Relaxed surfaces of As2S3 (P-1)

Miller indices refer to the conventional cell with roughly a = 5.8 Å, b = 8.7 Å, c = 10.3 Å, alpha = 78.2°, beta = 75.8°, gamma = 89.9°. A slab's termination, or an adsorbate's site, needn't be the most stable one. Unless it was free, the lattice is the bulk crystal's, which may come from another functional.

A (001) slab (16 As and 24 S atoms), relaxed in r2SCAN+rVV10:
40
Lattice="5.7223 0 0 0.0498 8.5181 0 0 0 30.6745" pbc="T T F"
S 0.686 0.946 6.693
S 4.519 5.14 6.702
As 1.384 7.343 7.116
As 3.816 3.049 7.183
S 3.378 8.052 7.886
S 1.858 3.802 8
As 4.189 6.109 8.736
As 1.025 1.834 8.766
S 4.697 2.679 9.247
S 0.522 6.962 9.188
S 3.216 7.944 11.6
S 1.669 3.682 11.653
As 1.115 0.27 12.051
As 3.721 4.527 12.12
S 0.325 6.822 12.823
S 4.53 2.576 12.958
As 0.802 3.288 13.726
As 4.106 7.589 13.67
S 1.439 1.158 14.128
S 3.407 5.497 14.166
S 2.907 2.983 16.546
S 0.989 7.163 16.508
As 3.544 0.853 16.948
As 0.29 5.071 17.005
S 5.538 1.566 17.716
S 4.071 5.838 17.852
As 3.231 3.872 18.624
As 0.675 8.133 18.555
S 2.677 0.459 19.021
S 1.18 4.715 19.075
S 5.371 1.463 21.428
S 3.874 5.698 21.486
As 3.321 2.308 21.908
As 0.207 6.551 21.939
S 2.488 0.34 22.675
S 1.018 4.607 22.788
As 0.53 1.092 23.491
As 3.012 5.316 23.559
S 3.66 3.195 23.982
S 5.599 7.52 23.973

A (001) slab (16 As and 24 S atoms), relaxed in r2SCAN+rVV10:
40
Lattice="5.7223 0 0 0.0498 8.5181 0 0 0 30.661" pbc="T T F"
S 1.725 3.705 6.728
S 3.255 7.961 6.672
As 1.172 0.306 7.127
As 3.757 4.571 7.204
S 0.378 6.859 7.888
S 4.574 2.616 8.018
As 4.16 7.625 8.734
As 0.843 3.326 8.79
S 1.48 1.195 9.2
S 3.455 5.537 9.248
S 2.895 3.003 11.627
S 0.975 7.178 11.587
As 3.53 0.872 12.026
As 0.274 5.087 12.086
S 5.524 1.581 12.795
S 4.056 5.857 12.933
As 0.66 8.148 13.634
As 3.217 3.891 13.706
S 2.662 0.475 14.098
S 1.165 4.733 14.157
S 5.354 1.48 16.504
S 3.857 5.738 16.563
As 3.302 2.321 16.955
As 0.187 6.583 17.027
S 2.463 0.355 17.728
S 0.995 4.632 17.866
As 0.523 1.126 18.575
As 2.989 5.341 18.635
S 3.624 3.209 19.034
S 5.594 7.553 19.074
S 3.064 0.675 21.413
S 5.039 5.017 21.461
As 5.676 2.886 21.871
As 2.408 7.105 21.927
S 1.945 3.596 22.643
S 0.468 7.872 22.773
As 2.762 1.641 23.457
As 5.347 5.906 23.534
S 4.794 2.508 23.933
S 3.314 6.769 23.989

A (001) slab (24 As and 36 S atoms), relaxed in r2SCAN+rVV10 with the first 20 atoms held:
60
Lattice="5.7223 0 0 0.0498 8.5181 0 0 0 40.1739" pbc="T T F"
S 1.019 7.179 16.439
S 2.945 3.017 16.474
As 3.563 0.888 16.85
As 0.336 5.091 16.932
S 5.553 1.582 17.616
S 4.127 5.852 17.78
As 3.275 3.895 18.534
As 0.695 8.162 18.455
S 2.691 0.483 18.901
S 1.233 4.737 18.978
S 5.286 1.476 21.196
S 3.828 5.73 21.273
As 3.244 2.317 21.64
As 0.151 6.569 21.719
S 2.392 0.36 22.393
S 0.966 4.63 22.558
As 0.461 1.121 23.242
As 2.957 5.324 23.324
S 3.574 3.195 23.7
S 5.55 7.552 23.734
S 0.735 0.971 6.615
S 4.569 5.164 6.625
As 1.433 7.368 7.039
As 3.865 3.073 7.105
S 3.427 8.076 7.81
S 1.907 3.827 7.92
As 1.074 1.859 8.688
As 4.238 6.133 8.659
S 0.571 6.986 9.111
S 4.746 2.703 9.169
S 3.255 7.974 11.519
S 1.708 3.707 11.576
As 1.153 0.296 11.97
As 3.759 4.555 12.044
S 0.364 6.848 12.741
S 4.568 2.605 12.884
As 0.842 3.314 13.649
As 4.146 7.618 13.589
S 1.474 1.182 14.049
S 3.442 5.528 14.088
S 3.077 0.684 26.086
S 5.045 5.031 26.125
As 5.678 2.898 26.525
As 2.423 7.112 26.585
S 1.951 3.608 27.29
S 0.483 7.883 27.433
As 2.76 1.658 28.13
As 5.366 5.916 28.204
S 4.811 2.505 28.598
S 3.314 6.757 28.655
S 1.773 3.51 31.005
S 0.276 7.744 31.063
As 2.281 0.08 31.515
As 5.445 4.353 31.486
S 4.612 2.386 32.254
S 3.142 6.654 32.364
As 2.654 3.139 33.069
As 5.136 7.362 33.135
S 1.95 1.048 33.549
S 0.062 5.241 33.559

A (001) slab (24 As and 36 S atoms), relaxed in r2SCAN+rVV10 with the first 20 atoms held:
60
Lattice="5.7223 0 0 0.0498 8.5181 0 0 0 40.1604" pbc="T T F"
S 5.286 1.476 16.439
S 3.828 5.73 16.516
As 3.244 2.317 16.883
As 0.151 6.569 16.963
S 2.392 0.36 17.637
S 0.966 4.63 17.802
As 0.461 1.121 18.486
As 2.957 5.324 18.567
S 3.574 3.195 18.944
S 5.55 7.552 18.978
S 3.142 0.732 21.182
S 5.118 5.088 21.217
As 5.736 2.959 21.593
As 2.509 7.162 21.675
S 2.004 3.653 22.359
S 0.578 7.923 22.523
As 2.818 1.714 23.198
As 5.448 5.966 23.277
S 4.864 2.553 23.644
S 3.406 6.808 23.721
S 3.257 7.97 6.595
S 1.728 3.714 6.653
As 1.175 0.316 7.051
As 3.76 4.58 7.128
S 0.381 6.868 7.811
S 4.577 2.625 7.943
As 0.846 3.335 8.714
As 4.164 7.634 8.657
S 1.483 1.203 9.125
S 3.459 5.547 9.173
S 0.979 7.18 11.515
S 2.901 3.012 11.555
As 3.534 0.88 11.95
As 0.278 5.09 12.017
S 5.529 1.586 12.719
S 4.062 5.862 12.868
As 3.222 3.895 13.637
As 0.664 8.153 13.56
S 2.666 0.48 14.022
S 1.17 4.736 14.087
S 1.8 3.547 26.073
S 0.303 7.803 26.138
As 5.47 4.388 26.524
As 2.306 0.13 26.6
S 4.63 2.421 27.292
S 3.163 6.698 27.441
As 2.692 3.193 28.143
As 5.159 7.403 28.211
S 1.991 1.103 28.645
S 0.069 5.271 28.605
S 5.233 2.736 30.988
S 1.487 7.08 31.036
As 2.124 4.948 31.446
As 4.529 0.649 31.503
S 4.116 5.658 32.218
S 2.589 1.415 32.35
As 4.932 3.703 33.032
As 1.795 7.967 33.11
S 1.242 4.569 33.508
S 5.435 0.313 33.565
